Relaxed surfaces of HfGe (Pnma)

Miller indices refer to the conventional cell with roughly a = 7.0 Å, b = 3.9 Å, c = 5.3 Å. A slab's termination, or an adsorbate's site, needn't be the most stable one. Unless it was free, the lattice is the bulk crystal's, which may come from another functional.

A (210) slab (16 Ge and 16 Hf atoms), relaxed in RPBE:
32
Lattice="5.4022 0 0 0 10.6274 0 0 0 23.7154" pbc="T T F"
Ge 4.533 4.805 7.325
Ge 3.571 10.119 7.325
Hf 3.429 2.185 7.86
Ge 0.804 2.824 7.914
Hf 4.674 7.498 7.86
Ge 1.897 8.138 7.914
Hf 0.728 0.045 8.286
Hf 1.973 5.359 8.286
Ge 4.641 1.79 10.221
Hf 4.66 4.559 10.206
Ge 3.462 7.104 10.221
Hf 3.444 9.873 10.206
Hf 1.985 2.416 10.731
Hf 0.716 7.729 10.731
Ge 1.797 5.159 10.993
Ge 0.905 10.473 10.993
Ge 3.606 4.153 12.723
Ge 4.498 9.467 12.723
Hf 4.687 1.583 12.985
Hf 3.417 6.897 12.985
Ge 1.94 2.209 13.494
Hf 0.743 4.753 13.509
Ge 0.761 7.522 13.494
Hf 1.958 10.067 13.509
Hf 3.429 3.954 15.43
Hf 4.675 9.268 15.43
Ge 3.505 1.175 15.801
Ge 4.598 6.489 15.801
Hf 0.728 1.814 15.855
Hf 1.973 7.128 15.855
Ge 0.869 4.507 16.391
Ge 1.832 9.821 16.391

A (210) slab with O added as an adsorbate (32 Ge, 32 Hf and 1 O atoms), relaxed in RPBE with the first 32 atoms held:
65
Lattice="-10.8044 0 0 -5.4022 -10.6274 0 0 0 23.7154" pbc="T T F"
Ge -11.674 -5.822 6.075
Ge -6.272 -5.822 6.075
Ge -7.234 -0.508 6.075
Ge -1.832 -0.508 6.075
Hf -12.778 -8.443 6.61
Hf -7.375 -8.443 6.61
Hf -11.532 -3.129 6.61
Hf -6.13 -3.129 6.61
Ge -10 -7.804 6.664
Ge -4.598 -7.804 6.664
Ge -8.907 -2.49 6.664
Ge -3.505 -2.49 6.664
Hf -15.479 -10.582 7.036
Hf -10.077 -10.582 7.036
Hf -8.831 -5.269 7.036
Hf -3.429 -5.269 7.036
Ge -11.566 -8.837 8.971
Ge -6.163 -8.837 8.971
Hf -11.547 -6.068 8.956
Hf -6.145 -6.068 8.956
Ge -7.342 -3.524 8.971
Ge -1.94 -3.524 8.971
Hf -7.361 -0.754 8.956
Hf -1.958 -0.754 8.956
Hf -14.221 -8.212 9.481
Hf -8.819 -8.212 9.481
Hf -10.089 -2.898 9.481
Hf -4.687 -2.898 9.481
Ge -9.008 -5.468 9.743
Ge -3.606 -5.468 9.743
Ge -9.9 -0.154 9.743
Ge -4.498 -0.154 9.743
Ge -12.596 -6.487 11.467
Ge -7.199 -6.473 11.465
Ge -6.298 -1.162 11.504
Ge -0.897 -1.172 11.461
Hf -11.506 -9.052 11.724
Hf -6.118 -9.046 11.739
Hf -7.407 -3.718 11.739
Hf -1.982 -3.745 11.737
Ge -14.264 -8.433 12.243
Ge -8.861 -8.426 12.243
Ge -4.639 -3.106 12.232
Hf -10.057 -5.883 12.258
Hf -4.647 -5.881 12.253
Ge -10.051 -3.122 12.26
Hf -8.86 -0.571 12.264
Hf -3.435 -0.565 12.256
Hf -12.76 -6.666 14.169
Hf -7.381 -6.711 14.166
Hf -0.78 -1.42 14.17
Hf -6.207 -1.417 14.276
Ge -6.138 -4.252 14.383
Ge -7.305 -9.482 14.538
Ge -12.705 -9.427 14.471
Hf -10.081 -8.82 14.605
Hf -4.688 -8.752 14.618
Ge -11.596 -4.173 14.571
Hf -3.418 -3.499 14.599
Hf -8.79 -3.432 14.667
Ge -9.918 -6.117 15.157
Ge -4.488 -6.116 15.163
Ge -3.619 -0.815 15.15
Ge -9.245 -0.649 15.204
O -7.729 -1.91 15.671

A (210) slab with O added as an adsorbate (32 Ge, 32 Hf and 1 O atoms), relaxed in RPBE with the first 32 atoms held:
65
Lattice="-10.8044 0 0 -5.4022 -10.6274 0 0 0 23.7154" pbc="T T F"
Ge -11.674 -5.822 6.075
Ge -6.272 -5.822 6.075
Ge -7.234 -0.508 6.075
Ge -1.832 -0.508 6.075
Hf -12.778 -8.443 6.61
Hf -7.375 -8.443 6.61
Hf -11.532 -3.129 6.61
Hf -6.13 -3.129 6.61
Ge -10 -7.804 6.664
Ge -4.598 -7.804 6.664
Ge -8.907 -2.49 6.664
Ge -3.505 -2.49 6.664
Hf -15.479 -10.582 7.036
Hf -10.077 -10.582 7.036
Hf -8.831 -5.269 7.036
Hf -3.429 -5.269 7.036
Ge -11.566 -8.837 8.971
Ge -6.163 -8.837 8.971
Hf -11.547 -6.068 8.956
Hf -6.145 -6.068 8.956
Ge -7.342 -3.524 8.971
Ge -1.94 -3.524 8.971
Hf -7.361 -0.754 8.956
Hf -1.958 -0.754 8.956
Hf -14.221 -8.212 9.481
Hf -8.819 -8.212 9.481
Hf -10.089 -2.898 9.481
Hf -4.687 -2.898 9.481
Ge -9.008 -5.468 9.743
Ge -3.606 -5.468 9.743
Ge -9.9 -0.154 9.743
Ge -4.498 -0.154 9.743
Ge -7.218 -6.489 11.44
Ge -12.612 -6.483 11.477
Ge -6.28 -1.175 11.539
Ge -0.906 -1.163 11.477
Hf -11.516 -9.059 11.741
Hf -6.084 -9.04 11.691
Hf -7.418 -3.727 11.701
Hf -1.99 -3.738 11.735
Ge -14.248 -8.43 12.229
Ge -8.861 -8.437 12.214
Hf -4.67 -5.892 12.243
Ge -10.062 -3.119 12.248
Hf -8.839 -0.578 12.245
Hf -10.077 -5.889 12.262
Ge -4.633 -3.113 12.284
Hf -3.426 -0.58 12.327
Hf -7.415 -6.697 14.128
Hf -12.773 -6.708 14.186
Hf -0.733 -1.37 14.195
Ge -6.295 -4.283 14.326
Ge -7.209 -9.391 14.383
Hf -6.025 -1.455 14.406
Ge -12.643 -9.489 14.597
Hf -10.015 -8.823 14.614
Hf -4.606 -8.809 14.596
Ge -11.642 -4.151 14.576
Hf -8.849 -3.525 14.603
Hf -3.516 -3.456 14.709
Ge -4.545 -6.128 15.133
Ge -8.956 -0.819 15.136
Ge -9.942 -6.12 15.151
Ge -3.338 -0.579 15.304
O -4.779 -2.279 15.796
